Relaxed point defects in BiInO4 (P2/c)

Each is one defect in a periodic cell, named by the atoms that it adds and removes. Nearby atoms may have rearranged, and its site needn't be the most stable one. Unless it was free, the lattice is the bulk crystal's, which may come from another functional.

O in place of one In atom (Bi16In15O65, charge +3, atomic moments summing to 1.6 μB), loosely relaxed in r2SCAN+rVV10:
96
Lattice="9.8781 -5.8443 -0.0953 -9.8781 -5.8443 0.0953 0.1996 -5.8443 -10.7473" pbc="T T T"
O -0.932 -15.105 -10.434
O 3.952 -12.094 -10.449
O -1.234 -9.323 -10.353
O 3.882 -9.211 -10.426
O -0.995 -6.459 -10.427
O -5.888 -12.195 -10.328
O -0.887 -12.246 -10.317
O -5.868 -9.233 -10.292
Bi 0.089 -16.607 -9.461
Bi 5.106 -10.602 -9.513
Bi 0.145 -10.534 -9.526
In -2.261 -13.592 -9.396
Bi -4.666 -10.717 -9.354
In -2.378 -7.743 -9.401
In 2.658 -7.713 -9.445
O 2.596 -13.42 -8.689
O -8.141 -9.69 -8.561
O 6.496 -9.379 -8.601
O 6.229 -12.232 -8.507
O 1.57 -9.463 -8.544
O -3.49 -9.347 -8.396
O 1.296 -6.405 -8.423
O -3.569 -12.264 -8.347
O 1.802 -12.458 -8.248
O 3.519 -13.888 -7.768
O -1.01 -14.11 -7.716
O -0.813 -11.189 -7.736
O -5.885 -11.107 -7.653
O 4.012 -11.043 -7.699
O -1.136 -8.252 -7.698
O 3.766 -8.185 -7.684
O -1.013 -5.311 -7.697
In 7.551 -9.784 -6.793
Bi 5.059 -6.892 -6.754
In -2.306 -9.844 -6.71
In 2.602 -9.792 -6.699
Bi 0.081 -6.925 -6.697
Bi -4.745 -6.743 -6.66
Bi 0.063 -12.783 -6.575
In -7.29 -9.944 -6.589
O 6.402 -8.173 -5.9
O -8.423 -8.255 -5.772
O -3.556 -8.181 -5.822
O 1.396 -8.223 -5.799
O 1.241 -11.171 -5.732
O -3.682 -11.139 -5.704
O 6.22 -11.08 -5.743
O 1.209 -5.34 -5.73
O 8.7 -9.26 -5.068
O 3.849 -6.365 -5.078
O -1.126 -12.194 -4.981
O -6.117 -9.298 -4.974
O -1.218 -9.308 -4.978
O 3.725 -9.296 -4.965
O -6.004 -6.371 -4.984
O -1.103 -6.372 -5.017
In 7.42 -7.714 -4.091
Bi -4.871 -10.639 -4
Bi 0.067 -10.604 -4.014
Bi 4.976 -10.638 -4.049
In -7.324 -7.749 -3.996
In -2.442 -7.72 -4.037
In 2.527 -7.71 -4.042
Bi 0.035 -4.784 -4.026
O 6.246 -9.301 -3.18
O 1.165 -12.274 -3.13
O -3.59 -9.316 -3.101
O 1.363 -9.328 -3.086
O 1.147 -6.397 -3.064
O 6.068 -6.407 -3.097
O 1.356 -3.485 -3.136
O -3.77 -6.389 -3.02
O 3.804 -5.239 -2.408
O -1.093 -11.135 -2.318
O -1.292 -8.187 -2.292
O -1.143 -5.261 -2.307
O -6.248 -8.164 -2.217
O 3.511 -8.114 -2.2
O -6.03 -5.264 -2.212
O -1.362 -2.33 -2.235
In -2.453 -9.805 -1.363
Bi -0.038 -6.858 -1.374
Bi 4.879 -6.819 -1.362
In -2.538 -3.945 -1.362
In 2.494 -3.942 -1.368
Bi 0.03 -1.081 -1.401
In 2.483 -9.804 -1.324
Bi -4.915 -6.914 -1.297
O 1.154 -11.192 -0.384
O 6.007 -8.309 -0.414
O -3.586 -8.208 -0.394
O 1.141 -5.313 -0.406
O 6.165 -5.307 -0.423
O 1.229 -2.418 -0.382
O 1.113 -8.306 -0.284
O -3.721 -5.37 -0.317

O in place of one In atom (Bi16In15O65, charge -1), loosely relaxed in r2SCAN+rVV10:
96
Lattice="9.8781 -5.8443 -0.0953 -9.8781 -5.8443 0.0953 0.1996 -5.8443 -10.7473" pbc="T T T"
O 3.936 -12.03 -10.611
O 3.876 -9.228 -10.401
O -0.913 -6.45 -10.369
O -1.162 -15.22 -10.337
O -0.861 -12.306 -10.297
O -5.88 -12.241 -10.324
O -1.17 -9.366 -10.318
O -6.011 -9.277 -10.183
Bi 0.189 -10.625 -9.492
Bi 5.103 -10.641 -9.525
In 2.632 -7.712 -9.45
Bi 0.156 -16.504 -9.418
In -2.31 -13.609 -9.414
Bi -4.752 -10.612 -9.401
In -2.313 -7.738 -9.399
O 2.659 -13.147 -8.698
O 6.193 -12.268 -8.555
O 6.389 -9.344 -8.562
O 1.522 -9.404 -8.545
O 1.268 -15.209 -8.387
O -3.614 -12.216 -8.423
O -3.487 -9.316 -8.406
O 1.306 -6.413 -8.403
O 1.639 -12.255 -8.191
O 3.341 -13.753 -7.671
O -0.823 -11.157 -7.698
O 4.07 -10.985 -7.681
O -1.133 -8.248 -7.674
O 3.709 -8.142 -7.666
O -1.058 -5.356 -7.689
O -1.264 -14.009 -7.599
O -5.882 -11.066 -7.632
In 7.506 -9.826 -6.798
Bi 5.074 -6.881 -6.813
Bi 0.117 -12.83 -6.657
In -7.403 -9.921 -6.708
In -2.296 -9.835 -6.729
In 2.582 -9.811 -6.74
Bi 0.096 -6.908 -6.711
Bi -4.79 -6.821 -6.676
O 6.327 -8.212 -5.866
O -3.502 -8.198 -5.809
O 1.373 -8.248 -5.794
O -3.643 -11.162 -5.734
O 1.27 -11.182 -5.734
O 6.206 -11.149 -5.748
O 1.235 -5.372 -5.694
O -8.519 -8.324 -5.646
O -6.123 -9.312 -5.072
O 3.887 -6.401 -5.102
O -1.053 -12.252 -4.998
O -1.223 -9.366 -4.955
O 3.714 -9.334 -4.998
O -1.074 -6.418 -4.993
O -6.004 -6.395 -4.937
O -1.219 -3.515 -4.949
Bi -4.873 -10.645 -4.064
Bi 4.973 -10.646 -4.052
In 2.548 -7.732 -4.068
In 7.469 -7.739 -4.117
Bi 0.111 -10.642 -4.03
In -7.32 -7.788 -3.985
In -2.418 -7.739 -4.023
Bi 0.053 -4.831 -3.989
O 6.316 -9.355 -3.198
O 6.125 -6.397 -3.151
O 1.196 -12.293 -3.105
O 1.396 -9.352 -3.082
O -3.594 -9.345 -3.125
O 1.189 -6.433 -3.073
O 1.404 -3.546 -3.118
O -3.78 -6.412 -3.031
O 3.836 -5.266 -2.469
O -1.08 -11.148 -2.33
O -1.293 -8.21 -2.293
O 3.681 -8.174 -2.321
O -1.107 -5.349 -2.276
O -1.253 -2.367 -2.278
O -6.205 -8.198 -2.234
O -6.037 -5.235 -2.198
In -2.443 -9.798 -1.376
Bi 4.962 -6.852 -1.406
In -2.454 -3.957 -1.352
In 2.551 -3.988 -1.354
Bi 0.048 -1.05 -1.367
Bi 0.069 -6.982 -1.332
Bi -4.933 -6.881 -1.297
In 2.511 -9.685 -1.234
O 6.251 -8.2 -0.509
O 6.171 -5.293 -0.453
O 1.165 -11.158 -0.376
O -3.617 -8.193 -0.431
O 1.103 -5.25 -0.444
O 1.301 -2.386 -0.435
O 1.263 -8.224 -0.325
O -3.734 -5.33 -0.336

O in place of one In atom (Bi16In15O65, charge +2, atomic moments summing to 0.8 μB), loosely relaxed in r2SCAN+rVV10:
96
Lattice="9.8781 -5.8443 -0.0953 -9.8781 -5.8443 0.0953 0.1996 -5.8443 -10.7473" pbc="T T T"
O 3.926 -12.042 -10.519
O -0.974 -15.147 -10.407
O -1.21 -9.326 -10.361
O 3.889 -9.207 -10.422
O -0.956 -6.436 -10.388
O -0.863 -12.278 -10.309
O -5.905 -12.192 -10.341
O -5.889 -9.232 -10.251
Bi 0.152 -10.552 -9.52
Bi 5.108 -10.61 -9.516
Bi 0.163 -16.573 -9.399
In -2.251 -13.63 -9.406
Bi -4.67 -10.723 -9.354
In -2.341 -7.739 -9.396
In 2.65 -7.725 -9.436
O 2.653 -13.216 -8.693
O 1.596 -15.378 -8.644
O 6.473 -9.385 -8.586
O 6.203 -12.26 -8.531
O 1.565 -9.477 -8.539
O -3.582 -12.297 -8.379
O -3.47 -9.363 -8.416
O 1.254 -6.513 -8.413
O 1.77 -12.371 -8.212
O -1.078 -14.099 -7.676
O 3.457 -13.798 -7.704
O -0.822 -11.195 -7.733
O -5.876 -11.111 -7.65
O 4.048 -11.016 -7.681
O -1.15 -8.276 -7.68
O 3.755 -8.188 -7.673
O -1.029 -5.348 -7.672
In 7.548 -9.806 -6.79
Bi 5.066 -6.899 -6.765
In -7.377 -9.916 -6.715
In -2.305 -9.849 -6.711
In 2.606 -9.798 -6.697
Bi 0.085 -6.949 -6.694
Bi -4.75 -6.764 -6.664
Bi 0.061 -12.792 -6.587
O 6.386 -8.193 -5.889
O 1.385 -8.253 -5.772
O -3.565 -8.207 -5.817
O 1.238 -11.173 -5.741
O -3.673 -11.148 -5.717
O 6.231 -11.115 -5.734
O -8.491 -8.287 -5.728
O 1.221 -5.356 -5.734
O 3.874 -6.401 -5.071
O -1.113 -12.207 -4.977
O -6.163 -9.324 -5.048
O -1.216 -9.328 -4.97
O 3.726 -9.317 -4.956
O 8.668 -9.289 -5.044
O -6.005 -6.38 -4.979
O -1.082 -6.405 -4.993
In 7.427 -7.716 -4.091
Bi 4.984 -10.653 -4.048
Bi -4.892 -10.625 -4.04
Bi 0.086 -10.615 -4.014
In -7.33 -7.771 -4.01
In -2.439 -7.737 -4.04
In 2.531 -7.723 -4.042
Bi 0.054 -4.791 -4.04
O 6.233 -9.295 -3.168
O 1.178 -12.28 -3.121
O -3.589 -9.335 -3.11
O 1.374 -9.334 -3.069
O 1.169 -6.39 -3.064
O 6.073 -6.394 -3.118
O 1.348 -3.486 -3.12
O -3.767 -6.404 -3.021
O 3.811 -5.232 -2.433
O -1.093 -11.139 -2.332
O -1.286 -8.196 -2.294
O -1.139 -5.26 -2.318
O -6.227 -8.182 -2.244
O 3.525 -8.109 -2.195
O -6.021 -5.263 -2.209
O -1.358 -2.311 -2.22
In -2.434 -9.811 -1.356
Bi -0.039 -6.853 -1.39
Bi 4.906 -6.806 -1.385
In -2.53 -3.938 -1.36
In 2.508 -3.944 -1.365
Bi 0.035 -1.052 -1.373
In 2.502 -9.808 -1.3
Bi -4.921 -6.919 -1.298
O 1.154 -11.162 -0.394
O 6.033 -8.288 -0.414
O -3.595 -8.214 -0.404
O 1.123 -5.284 -0.425
O 6.175 -5.313 -0.42
O 1.261 -2.4 -0.401
O 1.263 -8.181 -0.341
O -3.728 -5.365 -0.328

Bi in place of one O atom (Bi17In16O63, charge +3), loosely relaxed in r2SCAN+rVV10:
96
Lattice="9.8781 -5.8443 -0.0953 -9.8781 -5.8443 0.0953 0.1996 -5.8443 -10.7473" pbc="T T T"
O -1.145 -14.778 -10.588
O 4.05 -12.141 -10.575
O 8.796 -12.22 -10.479
O -1.031 -12.098 -10.442
O 3.941 -9.348 -10.441
O -1.086 -9.312 -10.307
O -6.103 -9.381 -10.168
O -6.059 -12.104 -10.122
Bi 5.198 -10.678 -9.497
In -2.289 -13.427 -9.383
In 2.784 -13.248 -9.442
Bi 0.144 -10.664 -9.368
In 2.688 -8.026 -9.388
Bi -4.581 -10.619 -9.339
Bi 9.114 -10.432 -9.304
In -2.255 -7.788 -9.317
Bi -7.706 -10.706 -9.177
O 6.884 -9.654 -8.738
O 6.094 -12.404 -8.583
O 1.153 -12.413 -8.475
O 1.299 -6.669 -8.499
O -3.712 -12.301 -8.362
O 1.581 -9.559 -8.438
O -3.432 -9.331 -8.336
O 3.892 -11.235 -7.847
O -1.042 -14.217 -7.694
O -1.109 -11.296 -7.735
O -0.995 -8.42 -7.685
O 3.971 -8.366 -7.703
O -5.978 -11.078 -7.634
O -6.235 -8.247 -7.59
O -1.379 -5.678 -7.434
Bi 0.094 -12.766 -6.671
Bi 0.118 -6.993 -6.695
Bi -4.852 -6.925 -6.665
Bi 5.018 -6.905 -6.699
In -2.262 -9.858 -6.626
In 2.67 -9.901 -6.64
In 7.514 -9.826 -6.627
In -7.123 -9.783 -6.3
O 1.569 -8.152 -5.859
O 6.447 -8.126 -5.891
O 1.148 -5.197 -5.922
O 1.455 -14.031 -5.793
O -3.77 -11.083 -5.752
O 1.168 -11.119 -5.759
O 6.102 -11.126 -5.802
O -3.413 -8.121 -5.841
O 3.793 -12.125 -5.111
O 3.778 -6.221 -5.093
O -1.113 -12.193 -5.018
O 3.826 -9.229 -4.994
O -1.174 -9.284 -4.935
O -0.928 -6.446 -4.913
O -1.142 -3.469 -4.911
O -5.935 -9.106 -4.801
In 7.554 -7.751 -4.073
In 2.562 -7.671 -4.051
Bi -4.809 -10.612 -3.956
Bi 0.048 -10.63 -3.987
Bi 5.016 -10.622 -4.048
In -2.408 -7.644 -4.028
Bi 0.122 -4.83 -4.017
In -7.345 -7.623 -3.914
O 1.406 -9.306 -3.205
O 6.36 -9.345 -3.165
O 6.178 -6.402 -3.194
O 1.499 -3.549 -3.217
O 1.124 -12.243 -3.055
O -3.54 -9.264 -3.134
O -3.825 -6.406 -3.008
O 1.281 -6.358 -2.98
O -1.196 -8.148 -2.366
O 3.929 -5.268 -2.363
O -1.097 -11.086 -2.255
O 3.745 -8.146 -2.334
O -6.097 -5.268 -2.26
O -1.042 -5.27 -2.295
O -6.283 -8.169 -2.161
O -1.236 -2.32 -2.206
In 2.509 -9.652 -1.476
In -2.486 -9.663 -1.408
Bi 5.1 -6.88 -1.439
In 2.48 -4.019 -1.391
Bi -5.017 -6.85 -1.281
Bi 0.031 -6.903 -1.3
In -2.383 -3.952 -1.318
Bi 0.022 -0.996 -1.269
O 1.176 -11.034 -0.469
O 6.178 -5.256 -0.473
O -3.832 -5.267 -0.366
O 1.33 -2.36 -0.428
O 1.393 -8.171 -0.312
O -3.727 -8.106 -0.339
O 1.191 -5.329 -0.294
O -3.66 -2.427 -0.323

Bi in place of one O atom (Bi17In16O63, charge +5), loosely relaxed in r2SCAN+rVV10:
96
Lattice="9.8781 -5.8443 -0.0953 -9.8781 -5.8443 0.0953 0.1996 -5.8443 -10.7473" pbc="T T T"
O 3.871 -9.077 -10.577
O 4.083 -12.037 -10.454
O -0.833 -12.315 -10.424
O -5.936 -12.22 -10.385
O -1.085 -9.55 -10.4
O -1.09 -6.755 -10.315
O -1.03 -15.394 -10.24
O -6.436 -9.533 -9.953
Bi 7.794 -11.111 -9.453
Bi 1.029 -15.932 -9.412
In 2.876 -13.313 -9.427
Bi 0.255 -10.74 -9.417
In -2.35 -8.265 -9.376
In 2.574 -7.676 -9.438
In -2.212 -13.436 -9.344
Bi -4.823 -10.761 -9.317
Bi 4.777 -10.339 -9.34
O 6.302 -12.367 -8.623
O 1.64 -9.474 -8.571
O 6.575 -9.547 -8.585
O 1.245 -6.333 -8.543
O -3.739 -12.374 -8.373
O 1.286 -12.392 -8.442
O -3.575 -9.511 -8.273
O 3.955 -8.41 -7.843
O -1.069 -14.09 -7.666
O 3.885 -11.276 -7.732
O -0.99 -11.21 -7.737
O -6.059 -11.268 -7.629
O -1.111 -8.261 -7.64
O -6.057 -8.235 -7.594
O -0.967 -5.175 -7.638
Bi 0.182 -6.887 -6.789
Bi 0.142 -12.727 -6.654
In 2.598 -9.814 -6.683
Bi 5.02 -6.948 -6.702
In -2.234 -9.891 -6.582
In 7.635 -9.7 -6.576
Bi -4.723 -6.939 -6.636
In -7.049 -9.823 -6.44
O 1.538 -14.031 -5.893
O 6.203 -11.094 -5.875
O 1.578 -8.087 -5.9
O 1.234 -5.183 -5.891
O -3.376 -8.179 -5.771
O 6.417 -8.145 -5.816
O -3.72 -11.131 -5.713
O 1.263 -11.128 -5.719
O -0.99 -6.317 -5.082
O -1.087 -12.136 -5.019
O 3.823 -9.264 -5.03
O -5.941 -6.348 -4.993
O 3.877 -6.315 -5.017
O -1.087 -9.257 -4.928
O -1.062 -3.35 -4.869
O -5.967 -9.189 -4.832
Bi 5.069 -10.627 -4.103
Bi 0.166 -4.795 -4.069
Bi -4.767 -10.6 -3.951
Bi 0.113 -10.614 -3.973
In 2.615 -7.74 -4.042
In 7.547 -7.663 -4.045
In -7.302 -7.636 -3.973
In -2.284 -7.631 -4.017
O 6.332 -9.289 -3.203
O 1.447 -3.455 -3.214
O 1.174 -12.243 -3.07
O 1.449 -9.309 -3.112
O -3.504 -9.221 -3.116
O 1.336 -6.343 -3.079
O -3.637 -6.321 -2.988
O 6.241 -6.315 -3.05
O -1.098 -11.111 -2.263
O -1.107 -8.177 -2.302
O -5.963 -5.26 -2.285
O -0.982 -5.304 -2.349
O 3.996 -5.185 -2.286
O -6.18 -8.138 -2.23
O 3.633 -8.077 -2.171
O -1.303 -2.328 -2.181
In 2.461 -3.919 -1.46
In 2.597 -9.798 -1.399
In -2.38 -9.629 -1.425
Bi 0.171 -6.879 -1.378
Bi 5.06 -6.836 -1.388
In -2.435 -4.053 -1.419
Bi -4.865 -6.882 -1.305
Bi 0.02 -1.023 -1.33
O 1.151 -11.11 -0.448
O 1.306 -5.351 -0.353
O 1.262 -2.369 -0.434
O -3.503 -8.134 -0.345
O -3.785 -5.29 -0.27
O 6.175 -5.111 -0.279
O -3.799 -2.498 -0.343
O 1.327 -8.253 -0.245

In in place of one O atom (Bi16In17O63, charge +3), loosely relaxed in r2SCAN+rVV10:
96
Lattice="9.8781 -5.8443 -0.0953 -9.8781 -5.8443 0.0953 0.1996 -5.8443 -10.7473" pbc="T T T"
O 3.972 -12.054 -10.612
O 3.912 -9.292 -10.399
O -0.917 -6.543 -10.392
O -0.905 -12.384 -10.323
O -5.893 -12.233 -10.287
O -1.205 -9.43 -10.312
O -1.275 -15.257 -10.215
O -6.284 -9.377 -10.05
In 0.212 -14.011 -9.472
Bi 5.157 -10.634 -9.48
In -2.632 -13.542 -9.414
Bi 0.149 -10.615 -9.396
In -2.303 -7.789 -9.354
In 2.686 -7.808 -9.419
In 3.113 -13.305 -9.309
Bi -4.795 -10.64 -9.322
Bi 0.195 -5.144 -9.334
O 6.105 -12.361 -8.574
O 1.29 -12.509 -8.457
O 1.588 -9.509 -8.502
O 6.401 -9.361 -8.478
O -3.511 -9.349 -8.396
O -3.676 -12.19 -8.297
O 1.31 -6.648 -8.315
O 3.862 -11.298 -7.845
O -1.018 -14.07 -7.733
O -6.022 -11.205 -7.651
O -0.957 -11.224 -7.677
O -1.085 -8.387 -7.687
O 3.838 -8.29 -7.68
O -1.128 -5.559 -7.636
O -6.091 -8.299 -7.465
In 7.593 -9.863 -6.801
In -2.327 -9.857 -6.677
In 2.672 -9.852 -6.701
Bi 5.022 -6.923 -6.706
Bi 0.071 -7.048 -6.613
Bi -4.773 -6.899 -6.621
Bi 0.12 -12.708 -6.548
In -7.127 -9.912 -6.453
O 6.467 -8.153 -5.929
O 1.165 -5.245 -5.873
O 6.164 -11.1 -5.825
O -8.414 -8.252 -5.769
O -3.421 -8.161 -5.773
O 1.48 -8.244 -5.751
O -3.738 -11.109 -5.72
O 1.26 -11.118 -5.716
O 3.87 -12.188 -5.07
O 8.727 -9.253 -5.123
O -1.105 -12.155 -4.964
O -1.154 -9.272 -4.969
O 3.81 -9.283 -4.998
O 3.839 -6.315 -5.045
O -1.026 -6.383 -4.922
O -6.043 -9.247 -4.83
Bi 5.029 -10.643 -4.067
In 7.502 -7.749 -4.117
Bi 0.112 -4.733 -4.095
Bi -4.802 -10.62 -3.958
Bi 0.089 -10.566 -3.971
In -7.311 -7.705 -3.97
In -2.385 -7.713 -3.967
In 2.61 -7.747 -4.016
O 1.177 -12.25 -3.155
O 6.31 -9.315 -3.184
O 6.173 -6.404 -3.162
O -3.497 -9.329 -3.072
O 1.289 -6.314 -3.127
O 1.389 -3.462 -3.13
O 1.394 -9.283 -3.04
O -3.754 -6.382 -3.008
O 3.907 -5.259 -2.37
O -1.096 -5.231 -2.37
O -1.068 -11.127 -2.289
O -6.239 -8.163 -2.204
O -1.203 -8.176 -2.236
O 3.653 -8.163 -2.209
O -6.035 -5.232 -2.242
O -1.297 -2.355 -2.247
Bi 0.075 -6.769 -1.499
Bi 5.052 -6.867 -1.443
In 2.531 -3.96 -1.369
Bi 0.082 -1.099 -1.411
In -2.408 -9.79 -1.319
In 2.49 -9.79 -1.294
Bi -4.97 -6.848 -1.303
In -2.496 -3.957 -1.336
O -3.67 -8.198 -0.473
O 1.168 -11.228 -0.441
O 1.109 -5.263 -0.384
O 6.172 -5.318 -0.414
O 1.304 -2.425 -0.401
O 1.331 -8.083 -0.329
O -3.792 -5.319 -0.276
O -3.726 -2.421 -0.324

In in place of one O atom (Bi16In17O63, charge +5), loosely relaxed in r2SCAN+rVV10:
96
Lattice="9.8781 -5.8443 -0.0953 -9.8781 -5.8443 0.0953 0.1996 -5.8443 -10.7473" pbc="T T T"
O 4.01 -12.048 -10.613
O -1.071 -6.791 -10.589
O 3.928 -9.277 -10.415
O -0.887 -12.443 -10.328
O -5.902 -12.243 -10.305
O -1.278 -9.535 -10.287
O -1.047 -15.465 -10.209
O -6.362 -9.405 -9.995
In 0.214 -14.027 -9.456
Bi 5.194 -10.607 -9.5
Bi -0.035 -5.46 -9.516
In -2.65 -13.375 -9.409
Bi 0.17 -10.62 -9.401
In -2.426 -7.914 -9.377
In 2.704 -7.802 -9.417
In 3.116 -13.273 -9.313
Bi -4.844 -10.646 -9.307
O 6.187 -12.303 -8.552
O 6.485 -9.312 -8.574
O 1.285 -12.502 -8.455
O 1.577 -9.473 -8.5
O 1.321 -6.521 -8.361
O -3.6 -9.339 -8.325
O -3.696 -12.123 -8.227
O 3.893 -11.276 -7.875
O -1.029 -14.028 -7.765
O -0.947 -11.184 -7.671
O -1.11 -8.277 -7.696
O 3.858 -8.286 -7.694
O -1.021 -5.408 -7.679
O -6.064 -11.211 -7.638
O -6.107 -8.251 -7.455
In 7.558 -9.798 -6.828
In 2.693 -9.855 -6.712
In -2.326 -9.834 -6.658
Bi 4.987 -6.897 -6.674
Bi 0.093 -7.007 -6.589
Bi -4.747 -6.877 -6.633
Bi 0.123 -12.683 -6.54
In -7.127 -9.89 -6.449
O 6.434 -8.143 -5.937
O 6.174 -11.072 -5.828
O -8.426 -8.244 -5.761
O 1.517 -8.206 -5.78
O 1.177 -5.234 -5.83
O -3.72 -11.109 -5.684
O 1.276 -11.103 -5.706
O -3.437 -8.16 -5.744
O 8.724 -9.223 -5.16
O 3.884 -12.167 -5.08
O 3.799 -9.272 -4.993
O -1.121 -9.224 -4.978
O -1.06 -6.332 -4.956
O 3.832 -6.292 -5.018
O -1.081 -12.152 -4.937
O -6.045 -9.238 -4.823
Bi 5.015 -10.638 -4.058
In 7.466 -7.74 -4.142
Bi 0.088 -4.685 -4.079
Bi 0.103 -10.542 -3.978
In -7.278 -7.694 -3.985
In -2.378 -7.687 -3.958
In 2.615 -7.734 -4.003
Bi -4.791 -10.599 -3.946
O 6.277 -9.296 -3.175
O 1.276 -12.189 -3.131
O -3.496 -9.296 -3.058
O 6.207 -6.373 -3.133
O 1.285 -6.285 -3.133
O 1.336 -3.383 -3.08
O 1.379 -9.257 -3.006
O -3.722 -6.351 -2.974
O -1.1 -5.27 -2.372
O 3.918 -5.258 -2.371
O -1.033 -11.174 -2.3
O -1.311 -2.444 -2.316
O -6.228 -8.166 -2.196
O -1.195 -8.207 -2.218
O 3.622 -8.149 -2.186
O -5.991 -5.22 -2.183
Bi 5.057 -6.88 -1.455
Bi 0.096 -6.795 -1.504
Bi 0.108 -1.221 -1.541
In -2.533 -4.027 -1.352
In 2.546 -3.98 -1.37
In -2.394 -9.834 -1.348
In 2.49 -9.803 -1.273
Bi -4.931 -6.885 -1.29
O -3.606 -8.251 -0.431
O 1.116 -5.281 -0.383
O 6.221 -5.344 -0.407
O 1.279 -2.447 -0.376
O 1.335 -8.098 -0.29
O -8.785 -5.409 -0.282
O -3.829 -2.526 -0.333
O -3.739 -5.416 -0.183

In in place of one O atom (Bi16In17O63, charge +4, atomic moments summing to 0.8 μB), loosely relaxed in r2SCAN+rVV10:
96
Lattice="9.8781 -5.8443 -0.0953 -9.8781 -5.8443 0.0953 0.1996 -5.8443 -10.7473" pbc="T T T"
O 3.976 -12.043 -10.616
O -0.992 -6.645 -10.468
O 3.923 -9.277 -10.402
O -0.89 -12.42 -10.318
O -5.903 -12.232 -10.303
O -1.227 -9.472 -10.308
O -1.193 -15.325 -10.215
O -6.315 -9.384 -10.021
In 0.232 -14.021 -9.47
Bi 5.169 -10.622 -9.486
In -2.62 -13.488 -9.394
Bi 0.155 -10.621 -9.392
In -2.357 -7.852 -9.359
In 2.692 -7.797 -9.412
Bi 0.067 -5.263 -9.416
In 3.13 -13.285 -9.298
Bi -4.815 -10.644 -9.317
O 6.11 -12.359 -8.575
O 1.586 -9.497 -8.505
O 6.434 -9.345 -8.507
O 1.292 -12.512 -8.45
O -3.537 -9.359 -8.365
O -3.69 -12.175 -8.276
O 1.304 -6.593 -8.334
O 3.871 -11.294 -7.858
O -1.006 -14.071 -7.753
O -6.042 -11.215 -7.653
O -0.956 -11.221 -7.672
O -1.085 -8.36 -7.691
O 3.844 -8.29 -7.686
O -1.132 -5.526 -7.66
O -6.089 -8.289 -7.457
In 7.578 -9.836 -6.797
In -2.322 -9.857 -6.66
In 2.681 -9.858 -6.705
Bi 5.003 -6.912 -6.691
Bi 0.08 -7.038 -6.603
Bi -4.766 -6.894 -6.617
Bi 0.125 -12.705 -6.536
In -7.119 -9.916 -6.444
O 6.462 -8.138 -5.936
O 1.145 -5.223 -5.878
O 6.164 -11.088 -5.822
O -8.407 -8.246 -5.76
O -3.41 -8.152 -5.769
O 1.501 -8.225 -5.763
O -3.738 -11.106 -5.707
O 1.266 -11.111 -5.712
O 3.867 -12.172 -5.074
O 8.735 -9.229 -5.135
O -1.101 -12.148 -4.956
O 3.816 -9.269 -5.002
O -1.128 -9.243 -4.973
O 3.816 -6.288 -5.047
O -1.047 -6.353 -4.943
O -6.031 -9.23 -4.832
Bi 5.016 -10.641 -4.057
In 7.486 -7.74 -4.125
Bi 0.105 -4.713 -4.088
Bi -4.803 -10.611 -3.955
Bi 0.1 -10.557 -3.977
In -7.292 -7.699 -3.966
In -2.379 -7.697 -3.964
In 2.618 -7.741 -4.009
O 6.301 -9.309 -3.186
O 6.181 -6.39 -3.152
O 1.212 -12.231 -3.139
O -3.493 -9.315 -3.076
O 1.28 -6.311 -3.137
O 1.381 -3.44 -3.113
O 1.396 -9.277 -3.027
O -3.742 -6.372 -2.996
O 3.907 -5.262 -2.374
O -1.1 -5.249 -2.376
O -1.057 -11.143 -2.297
O -1.3 -2.39 -2.276
O -6.216 -8.173 -2.2
O -1.194 -8.19 -2.229
O 3.65 -8.161 -2.204
O -6.023 -5.234 -2.217
Bi 0.083 -6.775 -1.498
Bi 0.082 -1.142 -1.454
Bi 5.054 -6.869 -1.445
In 2.541 -3.967 -1.363
In -2.409 -9.805 -1.341
In 2.499 -9.79 -1.281
Bi -4.946 -6.864 -1.295
In -2.51 -3.983 -1.345
O 1.122 -11.215 -0.415
O -3.63 -8.217 -0.446
O 1.104 -5.262 -0.385
O 6.19 -5.322 -0.412
O 1.304 -2.419 -0.396
O 1.337 -8.085 -0.315
O -3.768 -2.464 -0.328
O -3.772 -5.352 -0.243
